Relaxed structures from a DFT study of Mo on Si's site in GeSi3 (P-4m2)

They can include metastable forms and reference structures, such as a clean host or a free molecule. Learned potentials proposed many of the starting structures, and made any amorphous part.

A periodic cell (Ge12MoSi35, charge +2), relaxed in r2SCAN:
48
Lattice="-3.8855 -7.7711 -5.4926 3.8855 -7.7711 5.4926 -7.7711 3.8855 5.4926" pbc="T T T"
Si -3.416 -5.837 -3.743
Si -5.66 -5.842 -2.738
Si -2.145 -7.92 -1.493
Si -2.13 -3.725 -1.459
Si -5.848 -7.779 -1.42
Si -5.818 -3.888 -1.438
Si -1.892 -11.725 -1.318
Ge -7.766 -3.959 -0.074
Ge -3.966 -7.809 0.052
Ge -3.967 -3.863 0.051
Ge -11.564 -3.831 0.114
Si -7.876 -1.94 1.216
Si -3.886 -9.748 1.433
Si -0.015 -9.675 1.374
Si -7.787 -5.848 1.386
Si -3.897 -5.835 1.405
Si -0.03 -5.822 1.395
Si -0.086 -1.99 1.361
Si -3.983 -1.913 1.412
Si -1.932 -9.701 2.746
Si -9.751 -5.979 2.684
Si -5.853 -5.825 2.734
Si -1.955 -5.814 2.738
Si -5.83 -9.723 2.756
Si -2.011 -1.96 2.756
Si -5.965 -1.938 2.768
Mo -9.035 -1.939 3.281
Si -5.84 -11.665 4.082
Si -5.822 -7.767 4.082
Si -1.9 -7.754 4.065
Si -5.834 -3.892 4.084
Si -1.937 -3.893 4.094
Si -5.838 0.014 4.073
Si 1.996 -7.7 4.18
Ge -3.851 -7.696 5.421
Ge -7.827 -3.829 5.392
Ge -7.821 -0.057 5.384
Ge 0.008 -7.749 5.5
Ge -3.88 -3.876 5.481
Ge 0.011 -3.901 5.5
Ge -3.896 -0.018 5.481
Ge -7.665 -7.835 5.604
Si -3.834 -5.81 6.888
Si 0.111 -5.825 6.911
Si -3.879 -1.95 6.897
Si -1.876 -5.831 8.225
Si -5.801 -5.677 8.188
Si -5.825 -1.941 8.228

A periodic cell (Ge12MoSi35, atomic moments summing to 1.6 μB), relaxed in r2SCAN:
48
Lattice="-3.8855 -7.7711 -5.4926 3.8855 -7.7711 5.4926 -7.7711 3.8855 5.4926" pbc="T T T"
Si -5.849 -5.833 -2.752
Mo -1.94 -5.814 -2.704
Si -1.947 -11.666 -1.415
Si -5.831 -7.768 -1.408
Si -5.826 -3.89 -1.417
Si -1.947 -7.859 -1.347
Si -1.945 -3.783 -1.336
Ge -3.882 -11.656 0.001
Ge -3.911 -7.785 0.028
Ge -7.763 -3.901 -0.018
Ge -3.909 -3.876 0.029
Si -0.056 -13.6 1.366
Si -3.903 -9.73 1.418
Si -0.001 -9.725 1.406
Si -7.764 -5.831 1.39
Si -3.883 -5.831 1.408
Si 0.002 -5.825 1.393
Si -7.714 -1.938 1.359
Si -3.881 -1.932 1.416
Si 0.007 -1.927 1.413
Si -1.945 -9.716 2.745
Si -9.705 -5.84 2.73
Si -5.83 -5.826 2.745
Si -1.932 -5.821 2.741
Si -5.842 -9.725 2.757
Si -5.814 -1.938 2.758
Si -1.931 -1.938 2.753
Si -5.836 -11.666 4.09
Si -5.828 -7.771 4.079
Si -1.934 -7.767 4.07
Si 1.929 -7.763 4.084
Si -5.823 -3.887 4.086
Si -1.934 -3.883 4.084
Si -5.829 0.007 4.085
Ge -7.775 -7.752 5.473
Ge -0.008 -7.773 5.497
Ge 3.873 -7.79 5.478
Ge -3.875 -7.75 5.471
Ge -7.754 -3.898 5.507
Ge -3.879 -3.884 5.487
Ge -7.75 0.02 5.509
Ge -3.886 0 5.487
Si -3.886 -5.824 6.885
Si -0.015 -5.83 6.888
Si -3.887 -1.944 6.887
Si -5.83 -5.812 8.222
Si -1.95 -5.828 8.235
Si -5.831 -1.944 8.23

A periodic cell (Ge12MoSi35, charge -2), relaxed in r2SCAN:
48
Lattice="-3.8855 -7.7711 -5.4926 3.8855 -7.7711 5.4926 -7.7711 3.8855 5.4926" pbc="T T T"
Si -5.825 -5.84 -2.761
Mo -1.955 -5.811 -2.75
Si -1.934 -11.642 -1.424
Si -5.8 -7.76 -1.39
Si -1.916 -7.748 -1.379
Si -5.798 -3.908 -1.413
Si -1.912 -3.885 -1.363
Ge -3.862 -11.657 0.017
Ge -7.754 -7.764 0.008
Ge -3.857 -7.785 0.039
Ge 0.011 -7.795 0.031
Ge -7.732 -3.883 -0.006
Ge -3.862 -3.871 0.032
Ge -0.008 -0.02 -0.009
Si -0.026 -13.612 1.376
Si -3.888 -9.727 1.438
Si 0.026 -9.739 1.415
Si -7.761 -5.82 1.405
Si -3.879 -5.822 1.419
Si 0.027 -5.822 1.394
Si -7.756 -1.946 1.41
Si -3.873 -1.936 1.441
Si 0.035 -1.921 1.425
Si -1.911 -5.819 2.738
Si -5.826 -9.731 2.775
Si -1.918 -9.727 2.756
Si 1.953 -9.741 2.765
Si -9.694 -5.798 2.769
Si -5.819 -5.826 2.76
Si 1.946 -5.827 2.759
Si -5.816 -1.933 2.761
Si -1.909 -1.93 2.767
Si -5.821 -11.674 4.105
Si -5.816 -7.77 4.094
Si -1.913 -7.761 4.066
Si 1.951 -7.786 4.07
Si -5.823 -3.882 4.1
Si -1.922 -3.885 4.096
Si -5.822 0.004 4.1
Ge -7.774 -7.767 5.48
Ge -3.845 -7.78 5.481
Ge 0.019 -7.779 5.503
Ge -3.876 -3.896 5.505
Ge -7.748 0.033 5.523
Si -3.891 -5.845 6.895
Si -0.007 -5.838 6.905
Si -3.877 -1.945 6.901
Si -1.95 -5.832 8.244

A periodic cell (Ge12MoSi35, charge -1, atomic moments summing to 0.9 μB), relaxed in r2SCAN:
48
Lattice="-3.8855 -7.7711 -5.4926 3.8855 -7.7711 5.4926 -7.7711 3.8855 5.4926" pbc="T T T"
Si -5.847 -5.834 -2.751
Mo -1.969 -5.803 -2.713
Si -1.945 -11.653 -1.423
Si -5.816 -7.763 -1.399
Si -1.935 -7.817 -1.387
Si -5.819 -3.895 -1.414
Si -1.932 -3.806 -1.367
Ge -3.877 -11.656 0.006
Ge -7.768 -7.766 -0.005
Ge -3.88 -7.788 0.03
Ge 0.001 -7.791 0.015
Ge -7.756 -3.881 -0.015
Ge -3.888 -3.869 0.028
Ge 0.011 -3.855 0.017
Si -0.054 -13.607 1.382
Si -3.899 -9.729 1.427
Si 0.002 -9.731 1.403
Si -7.767 -5.823 1.388
Si -3.886 -5.825 1.408
Si 0.004 -5.823 1.385
Si -7.754 -1.943 1.405
Si -3.89 -1.932 1.429
Si 0.008 -1.923 1.417
Si -1.936 -9.723 2.747
Si -9.706 -5.825 2.734
Si -5.829 -5.828 2.745
Si -1.928 -5.819 2.736
Si 1.935 -5.826 2.737
Si -5.841 -9.729 2.757
Si -5.827 -1.934 2.764
Si -1.929 -1.932 2.759
Si -5.835 -11.668 4.09
Si -5.83 -7.771 4.079
Si -1.931 -7.765 4.062
Si 1.936 -7.771 4.073
Si -5.833 -3.887 4.089
Si -1.933 -3.884 4.085
Si -5.834 0.008 4.089
Ge -7.78 -7.766 5.472
Ge -3.867 -7.779 5.471
Ge -0.002 -7.778 5.494
Ge 3.871 -7.784 5.477
Ge -3.885 -3.892 5.487
Si -3.891 -5.84 6.878
Si -0.016 -5.836 6.892
Si -3.888 -1.945 6.885
Si -5.829 -5.822 8.221
Si -1.957 -5.829 8.234

A periodic cell (Ge12MoSi35, charge +1, atomic moments summing to 0.9 μB), relaxed in r2SCAN:
48
Lattice="-3.8855 -7.7711 -5.4926 3.8855 -7.7711 5.4926 -7.7711 3.8855 5.4926" pbc="T T T"
Ge -3.812 -7.712 -5.389
Si -3.519 -5.851 -3.783
Si -5.704 -5.84 -2.748
Si -2.162 -7.967 -1.437
Si -5.847 -7.772 -1.41
Si -5.819 -3.899 -1.423
Si -2.109 -3.7 -1.407
Si -1.894 -11.73 -1.335
Ge -3.867 -11.671 0.02
Ge -7.763 -3.914 -0.047
Ge -3.981 -7.817 0.079
Ge -3.958 -3.849 0.06
Si -7.748 -1.944 1.295
Si -0.013 -9.687 1.363
Si -7.759 -5.839 1.373
Si -3.884 -5.826 1.411
Si -0.017 -5.808 1.375
Si -0.013 -1.963 1.382
Si -3.875 -1.912 1.432
Si -3.898 -9.755 1.455
Si -9.702 -5.969 2.696
Si -5.837 -5.838 2.741
Si -1.934 -5.816 2.741
Si -5.842 -1.928 2.724
Si -5.844 -9.729 2.774
Si -1.926 -9.707 2.754
Si -1.924 -1.951 2.761
Mo -9.185 -1.96 3.25
Si -5.838 -11.67 4.103
Si -5.828 -7.774 4.1
Si -1.899 -7.757 4.076
Si -5.83 -3.88 4.055
Si -1.929 -3.889 4.098
Si -5.837 0.011 4.058
Si 1.998 -7.712 4.158
Ge -3.855 -7.734 5.444
Ge -7.82 -3.832 5.396
Ge -7.809 -0.007 5.402
Ge 0.029 -7.761 5.503
Ge -3.89 -3.881 5.482
Ge -3.905 -0.015 5.479
Ge -7.694 -7.842 5.598
Si -3.851 -5.824 6.877
Si 0.075 -5.834 6.911
Si -3.883 -1.947 6.891
Si -1.905 -5.816 8.229
Si -5.811 -5.698 8.19
Si -5.825 -1.948 8.227

A periodic cell (Ge12MoSi35, charge +2), relaxed in r2SCAN:
48
Lattice="-3.8855 -7.7711 -5.4926 3.8855 -7.7711 5.4926 -7.7711 3.8855 5.4926" pbc="T T T"
Mo -3.877 -6.563 -3.609
Si -5.939 -5.65 -2.803
Si -1.988 -7.757 -1.475
Si -5.753 -7.716 -1.491
Si -5.843 -3.797 -1.355
Si -1.88 -11.735 -1.309
Si -1.945 -3.795 -1.347
Ge -7.734 -7.702 -0.047
Ge -3.871 -7.737 -0.002
Ge -7.788 -3.878 0.03
Ge -3.901 -3.875 0.031
Ge -0.005 -12.073 0.28
Si -0.051 -9.821 1.373
Si -3.887 -9.695 1.375
Si -7.754 -5.821 1.417
Si -3.912 -5.825 1.432
Si -0.014 -5.798 1.388
Si -7.682 -1.899 1.363
Si -3.877 -1.903 1.383
Si 0.042 -1.842 1.5
Si -5.823 -9.692 2.714
Si -1.965 -9.683 2.727
Si -1.947 -5.793 2.73
Si -1.956 -1.914 2.736
Si -9.591 -1.781 2.714
Si -9.649 -5.876 2.814
Si -5.855 -5.866 2.809
Si -5.791 -1.926 2.756
Si -5.748 -11.657 3.997
Si 1.876 -7.764 3.983
Si -1.94 -7.733 4.055
Si -5.821 -3.883 4.075
Si -1.958 -3.861 4.073
Si -5.805 0.026 4.072
Si -5.888 -7.841 4.172
Ge -0.004 -7.757 5.45
Ge -3.879 -7.746 5.456
Ge -7.772 -3.875 5.451
Ge -3.888 -3.862 5.48
Ge -0.012 -3.848 5.455
Ge -7.737 0.09 5.493
Si -0.074 -5.8 6.822
Si -3.857 -1.91 6.841
Si -3.901 -5.81 6.862
Si -5.861 -5.837 8.17
Si -1.966 -5.846 8.196
Si -5.812 -1.903 8.187
Ge -3.869 -3.894 10.739

A periodic cell (Ge12MoSi35, atomic moments summing to 1.7 μB), relaxed in r2SCAN:
48
Lattice="-3.8855 -7.7711 -5.4926 3.8855 -7.7711 5.4926 -7.7711 3.8855 5.4926" pbc="T T T"
Si -5.893 -5.831 -2.696
Si -1.955 -11.642 -1.429
Si -5.841 -7.785 -1.38
Si -1.928 -7.786 -1.385
Si -5.838 -3.872 -1.386
Si -1.929 -3.867 -1.388
Ge -3.882 -11.651 -0.004
Ge -3.879 -7.77 0.004
Ge -7.777 -3.88 0.013
Ge -3.877 -3.873 -0.002
Mo 0.001 -13.611 1.376
Si -3.881 -9.714 1.397
Si -0.005 -9.716 1.417
Si -7.769 -5.826 1.4
Si -3.871 -5.817 1.386
Si 0.003 -5.83 1.407
Si -7.75 -1.937 1.405
Si -3.877 -1.941 1.405
Si 0.001 -1.944 1.417
Si -5.827 -9.714 2.736
Si -9.712 -5.812 2.739
Si -5.81 -5.813 2.726
Si 1.939 -5.833 2.75
Si -1.948 -9.715 2.755
Si -1.94 -5.828 2.75
Si -9.645 -1.94 2.793
Si -5.814 -1.94 2.751
Si -1.942 -1.937 2.755
Si -5.807 -11.669 4.056
Si -5.802 -7.757 4.054
Si -1.94 -7.773 4.089
Si 1.92 -7.793 4.065
Si -5.824 -3.886 4.085
Si -1.939 -3.883 4.086
Si -5.824 0.002 4.085
Ge -7.764 -7.694 5.423
Ge -3.883 -7.776 5.491
Ge 0.001 -7.779 5.494
Ge -7.759 -3.884 5.504
Ge -3.883 -3.885 5.491
Ge -7.76 -0.002 5.501
Ge -3.899 -0.008 5.514
Si -3.893 -5.832 6.88
Si -0.012 -5.831 6.877
Si -3.894 -1.953 6.9
Si -5.83 -5.848 8.225
Si -1.946 -5.84 8.22
Ge -3.886 -3.975 10.907

A periodic cell (Ge12MoSi35, charge -2), relaxed in r2SCAN:
48
Lattice="-3.8855 -7.7711 -5.4926 3.8855 -7.7711 5.4926 -7.7711 3.8855 5.4926" pbc="T T T"
Si -1.953 -9.674 -2.738
Si -5.816 -5.809 -2.727
Si -1.903 -5.799 -2.69
Si -1.949 -11.621 -1.426
Si -1.922 -7.76 -1.378
Si -5.852 -7.746 -1.381
Si -5.856 -3.872 -1.381
Si -1.922 -3.849 -1.378
Ge -0.017 -11.657 -0.024
Ge -3.876 -11.645 0.009
Ge -7.783 -7.768 0.043
Ge -3.881 -7.758 0.008
Ge 0.004 -7.777 0.038
Ge -3.88 -3.851 -0.001
Ge 0.003 -3.855 0.039
Ge -7.788 -3.85 0.03
Mo 0.036 -13.6 1.423
Si -3.884 -9.7 1.407
Si -0.007 -9.736 1.406
Si -7.78 -5.803 1.415
Si -3.873 -5.796 1.389
Si 0.008 -5.819 1.404
Si -7.769 -1.919 1.441
Si -3.867 -1.925 1.418
Si 0.002 -1.898 1.408
Si -5.824 -9.707 2.748
Si 1.925 -9.723 2.745
Si -5.808 -5.799 2.733
Si -1.943 -9.708 2.766
Si -1.938 -5.815 2.759
Si 1.925 -5.825 2.772
Si -5.811 -1.919 2.753
Si -1.926 -1.912 2.768
Si -5.831 -11.659 4.068
Si -1.947 -7.765 4.101
Si 1.928 -7.793 4.072
Si -5.838 -7.742 4.061
Si -5.833 -3.869 4.092
Si -1.936 -3.861 4.092
Si -5.831 0.019 4.099
Ge -3.903 -7.768 5.5
Ge 0.006 -7.757 5.504
Ge -3.887 -3.875 5.504
Si -3.9 -5.826 6.899
Si 0.014 -5.822 6.906
Si -3.906 -1.941 6.922
Si -1.934 -5.825 8.222
Ge -3.903 -3.879 10.949

A periodic cell (Ge12MoSi35, charge -1, atomic moments summing to 0.9 μB), relaxed in r2SCAN:
48
Lattice="-3.8855 -7.7711 -5.4926 3.8855 -7.7711 5.4926 -7.7711 3.8855 5.4926" pbc="T T T"
Si -1.951 -9.692 -2.754
Si -5.865 -5.836 -2.703
Si -1.948 -11.637 -1.434
Si -5.839 -7.785 -1.388
Si -1.919 -7.778 -1.393
Si -5.857 -3.876 -1.389
Si -1.931 -3.854 -1.385
Ge -3.877 -11.66 -0.004
Ge -3.874 -7.776 -0.004
Ge 0.007 -7.783 0.02
Ge -7.791 -3.871 0.017
Ge -3.887 -3.87 -0.008
Ge 0.009 -3.883 0.016
Mo 0.006 -13.6 1.408
Si -3.882 -9.717 1.394
Si -0.007 -9.733 1.403
Si -7.775 -5.825 1.4
Si -3.875 -5.819 1.379
Si 0.005 -5.836 1.396
Si -7.765 -1.941 1.429
Si -3.876 -1.942 1.404
Si 0.002 -1.927 1.394
Si -5.826 -9.722 2.738
Si 1.928 -9.727 2.735
Si -5.811 -5.82 2.727
Si -1.94 -5.833 2.747
Si -5.813 -1.943 2.748
Si -1.933 -1.936 2.749
Si -1.947 -9.716 2.754
Si 1.93 -5.833 2.751
Si -9.674 -1.919 2.801
Si -5.833 -11.674 4.066
Si -5.809 -7.764 4.056
Si -1.946 -7.777 4.092
Si 1.913 -7.791 4.062
Si -5.83 -3.889 4.084
Si -1.934 -3.883 4.081
Si -5.827 -0.002 4.084
Ge -7.763 -7.75 5.431
Ge -3.89 -7.784 5.499
Ge -0.003 -7.772 5.498
Ge -3.884 -3.891 5.487
Ge -3.895 -0.011 5.513
Si -3.9 -5.836 6.885
Si -0.009 -5.832 6.896
Si -3.898 -1.957 6.902
Si -1.95 -5.841 8.221
Ge -3.911 -3.912 10.927

A periodic cell (Ge12MoSi35, charge +1, atomic moments summing to 1.1 μB), relaxed in r2SCAN:
48
Lattice="-3.8855 -7.7711 -5.4926 3.8855 -7.7711 5.4926 -7.7711 3.8855 5.4926" pbc="T T T"
Si -5.894 -5.835 -2.703
Si -1.948 -11.639 -1.417
Si -5.84 -7.783 -1.376
Si -1.935 -7.779 -1.391
Si -5.826 -3.881 -1.386
Si -1.926 -3.862 -1.389
Ge -3.878 -11.648 -0.009
Ge -3.879 -7.78 -0.003
Ge -7.766 -3.872 -0.003
Ge -3.869 -3.871 -0.01
Mo -0.001 -13.634 1.382
Si -3.886 -9.713 1.419
Si -0.013 -9.719 1.41
Si -7.768 -5.822 1.403
Si -3.872 -5.818 1.394
Si -0.001 -5.829 1.404
Si -7.743 -1.933 1.407
Si -3.867 -1.944 1.415
Si 0.004 -1.942 1.419
Si -5.833 -9.712 2.744
Si -9.711 -5.818 2.731
Si -5.81 -5.814 2.721
Si -1.94 -5.827 2.743
Si -5.805 -1.933 2.742
Si -1.946 -9.719 2.751
Si 1.931 -5.83 2.751
Si -9.642 -1.926 2.781
Si -1.934 -1.938 2.754
Si -5.807 -11.671 4.066
Si -5.811 -7.752 4.068
Si -1.942 -7.774 4.091
Si 1.918 -7.793 4.069
Si -5.826 -3.88 4.088
Si -1.94 -3.882 4.097
Si -5.825 0.005 4.088
Ge -7.766 -7.723 5.442
Ge -3.883 -7.766 5.481
Ge 0 -7.78 5.484
Ge -7.763 -3.886 5.493
Ge -3.886 -3.884 5.482
Ge -7.757 0 5.497
Ge -3.899 -0.014 5.505
Si -3.897 -5.829 6.893
Si -0.013 -5.836 6.883
Si -3.9 -1.954 6.919
Si -5.839 -5.839 8.214
Si -1.945 -5.833 8.213
Ge -3.888 -3.979 10.902

A periodic cell (Ge12MoSi35, charge +1, atomic moments summing to 2.2 μB), relaxed in r2SCAN:
48
Lattice="-3.8855 -7.7711 -5.4926 3.8855 -7.7711 5.4926 -7.7711 3.8855 5.4926" pbc="T T T"
Si -5.9 -5.829 -2.696
Si -1.953 -11.641 -1.422
Si -5.844 -7.783 -1.377
Si -1.922 -7.784 -1.382
Si -5.837 -3.872 -1.383
Si -1.926 -3.87 -1.383
Ge -3.877 -7.774 -0.012
Ge -7.776 -3.873 0
Ge -3.876 -3.871 -0.013
Mo 0.003 -13.614 1.375
Si -3.881 -9.713 1.407
Si -0.004 -9.71 1.421
Si -7.766 -5.822 1.407
Si -3.871 -5.818 1.393
Si -0.001 -5.83 1.41
Si 0.004 -1.954 1.42
Si -7.751 -1.936 1.415
Si -3.872 -1.942 1.413
Si -5.825 -9.715 2.732
Si -1.945 -9.711 2.749
Si -9.708 -5.815 2.732
Si -5.808 -5.813 2.72
Si -1.941 -5.829 2.743
Si 1.931 -5.834 2.749
Si -5.808 -1.939 2.741
Si -1.937 -1.94 2.749
Si -9.643 -1.938 2.792
Si -5.809 -11.671 4.062
Si -5.808 -7.756 4.062
Si -1.943 -7.773 4.096
Si 1.925 -7.794 4.072
Si -5.825 -3.883 4.092
Si -1.944 -3.883 4.094
Si -5.826 0.001 4.09
Ge -7.767 -7.687 5.426
Ge -7.77 3.784 5.414
Ge -3.885 -7.773 5.481
Ge 0.003 -7.778 5.48
Ge -7.758 -3.884 5.5
Ge -3.886 -3.885 5.484
Ge 0.003 -3.88 5.477
Ge -7.758 -0.004 5.496
Ge -3.901 -0.011 5.503
Si -3.895 -5.834 6.894
Si -0.011 -5.833 6.882
Si -3.9 -1.95 6.917
Si -5.833 -5.846 8.222
Si -1.943 -5.839 8.213

A periodic cell (Ge24MoSi71, charge -1, atomic moments summing to 1 μB), relaxed in r2SCAN:
96
Lattice="7.7711 0 -10.9852 3.8855 11.6566 -5.4926 7.7711 3.8855 10.9852" pbc="T T T"
Si 9.727 9.715 -13.731
Si 9.718 7.776 -12.386
Si 13.597 11.614 -12.393
Si 9.721 11.661 -12.384
Ge 7.773 7.767 -10.985
Ge 11.662 7.766 -10.985
Ge 7.775 11.655 -10.987
Ge 11.664 11.651 -10.975
Si 7.713 1.94 -9.596
Si 7.778 5.83 -9.579
Si 11.654 5.829 -9.58
Si 7.772 9.717 -9.578
Si 11.654 9.705 -9.573
Si 15.537 13.596 -9.587
Mo 9.718 1.957 -8.256
Si 5.836 5.822 -8.238
Si 9.718 5.86 -8.245
Si 5.83 9.713 -8.236
Si 9.719 9.718 -8.243
Si 13.599 9.708 -8.236
Si 13.602 13.596 -8.239
Si 5.834 3.885 -6.89
Si 9.717 3.945 -6.884
Si 5.831 7.77 -6.893
Si 9.714 7.791 -6.898
Si 13.598 7.77 -6.892
Si 5.831 11.661 -6.895
Si 9.719 11.66 -6.918
Si 13.599 11.658 -6.896
Ge 3.892 3.886 -5.488
Ge 7.773 3.891 -5.476
Ge 11.657 3.896 -5.476
Ge 3.885 7.77 -5.493
Ge 7.777 7.772 -5.492
Ge 11.655 7.775 -5.493
Ge 7.788 11.654 -5.51
Ge 11.652 11.661 -5.502
Ge 15.544 11.654 -5.494
Si 3.891 1.946 -4.085
Si 7.776 1.947 -4.082
Si 3.888 5.835 -4.081
Si 7.769 5.838 -4.078
Si 11.666 5.844 -4.072
Si 3.893 9.719 -4.09
Si 7.775 9.719 -4.087
Si 11.65 9.727 -4.09
Si 15.545 9.721 -4.081
Si 11.672 13.604 -4.084
Si 15.556 13.602 -4.085
Si 5.834 1.943 -2.751
Si 5.832 9.688 -2.753
Si 13.593 9.719 -2.754
Si 1.949 1.941 -2.748
Si 1.947 5.824 -2.74
Si 5.834 5.83 -2.742
Si 9.716 5.826 -2.741
Si 13.604 5.834 -2.741
Si 9.713 9.714 -2.744
Si 9.741 13.595 -2.738
Si 13.613 13.598 -2.748
Si 1.944 3.884 -1.401
Si 5.833 3.891 -1.417
Si 9.714 3.884 -1.399
Si 13.593 3.877 -1.419
Si 5.827 7.763 -1.403
Si 9.714 7.774 -1.397
Si 13.595 7.786 -1.41
Si 9.711 11.657 -1.397
Si 13.6 11.66 -1.402
Ge 3.895 3.884 -0.011
Ge 7.768 3.885 -0.001
Ge 11.66 3.885 0.001
Ge 7.768 7.77 0.003
Ge 11.659 7.771 0.003
Ge 15.535 7.773 -0.01
Ge 7.764 11.641 0.004
Ge 11.655 11.654 -0.002
Si 3.946 1.935 1.391
Si 7.76 5.831 1.41
Si 11.641 5.832 1.411
Si 7.778 9.71 1.422
Si 11.663 9.717 1.411
Si 11.656 13.6 1.408
Si 5.82 5.823 2.749
Si 9.703 5.825 2.747
Si 9.703 13.589 2.733
Si 13.576 5.826 2.752
Si 9.721 9.702 2.753
Si 5.824 3.885 4.096
Si 9.714 3.886 4.094
Si 9.718 7.768 4.1
Si 9.716 11.655 4.089
Ge 7.77 3.885 5.494
Ge 7.772 7.772 5.496
Si 7.775 5.833 6.903
Ge 7.76 3.881 10.966

A periodic cell (Ge24MoSi71, atomic moments summing to 1.6 μB), relaxed in r2SCAN:
96
Lattice="7.7711 0 -10.9852 3.8855 11.6566 -5.4926 7.7711 3.8855 10.9852" pbc="T T T"
Si 9.713 5.829 -13.731
Si 9.722 9.712 -13.728
Si 9.716 7.769 -12.386
Si 9.713 11.657 -12.39
Si 13.603 11.581 -12.346
Ge 7.772 7.775 -10.985
Ge 11.659 7.772 -10.983
Ge 11.644 11.649 -10.971
Si 7.694 1.948 -9.622
Si 7.771 5.835 -9.581
Si 11.654 5.831 -9.581
Si 7.769 9.716 -9.583
Si 11.653 9.707 -9.572
Si 15.537 13.597 -9.581
Mo 9.715 1.944 -8.238
Si 5.832 5.832 -8.234
Si 9.713 5.864 -8.24
Si 5.827 9.716 -8.239
Si 9.711 9.719 -8.241
Si 13.603 9.716 -8.238
Si 5.825 3.888 -6.895
Si 9.718 3.964 -6.852
Si 5.83 7.775 -6.893
Si 9.713 7.792 -6.89
Si 13.6 7.773 -6.895
Si 5.83 11.658 -6.897
Si 9.722 11.657 -6.907
Si 13.6 11.657 -6.894
Ge 3.888 0.001 -5.493
Ge 3.886 3.885 -5.488
Ge 7.758 3.896 -5.479
Ge 11.675 3.895 -5.473
Ge 3.886 7.772 -5.492
Ge 7.772 7.771 -5.49
Ge 11.658 7.772 -5.491
Ge 7.78 11.642 -5.505
Ge 11.656 11.662 -5.494
Ge 15.545 11.659 -5.493
Si 3.889 1.941 -4.09
Si 7.773 1.944 -4.09
Si 3.883 5.829 -4.091
Si 7.768 5.838 -4.079
Si 11.67 5.839 -4.074
Si 3.888 9.713 -4.091
Si 7.773 9.71 -4.088
Si 11.655 9.718 -4.096
Si 15.543 9.716 -4.092
Si 11.686 13.602 -4.089
Si 15.556 13.6 -4.09
Si 13.597 9.726 -2.755
Si 1.948 1.946 -2.743
Si 5.831 1.945 -2.748
Si 9.712 1.943 -2.744
Si 5.824 5.825 -2.748
Si 9.717 5.83 -2.746
Si 13.611 5.836 -2.736
Si 5.83 9.683 -2.749
Si 9.716 9.716 -2.748
Si 9.752 13.601 -2.743
Si 13.62 13.603 -2.742
Si 1.944 3.888 -1.403
Si 5.837 3.889 -1.412
Si 9.715 3.887 -1.403
Si 13.592 3.879 -1.414
Si 5.828 7.753 -1.4
Si 9.715 7.773 -1.405
Si 13.592 7.788 -1.411
Si 9.718 11.656 -1.403
Si 13.602 11.66 -1.402
Ge 3.894 3.901 -0.013
Ge 7.772 3.887 0.001
Ge 11.658 3.886 0.001
Ge 7.772 7.773 0
Ge 11.656 7.771 0.002
Ge 15.535 7.791 -0.014
Ge 7.788 11.646 0.018
Ge 11.659 11.653 0.001
Si 3.965 1.943 1.364
Si 7.762 5.83 1.401
Si 11.63 5.828 1.404
Si 7.784 9.703 1.419
Si 11.662 9.712 1.406
Si 11.656 13.598 1.401
Si 5.824 5.831 2.747
Si 13.564 5.831 2.75
Si 9.71 13.594 2.74
Si 9.696 5.829 2.751
Si 9.725 9.708 2.757
Si 5.831 3.888 4.089
Si 9.714 3.887 4.094
Si 9.714 7.767 4.098
Si 9.716 11.656 4.09
Ge 7.77 3.887 5.495
Ge 7.77 7.77 5.496
Ge 11.65 15.532 5.478
Si 7.777 5.828 6.899
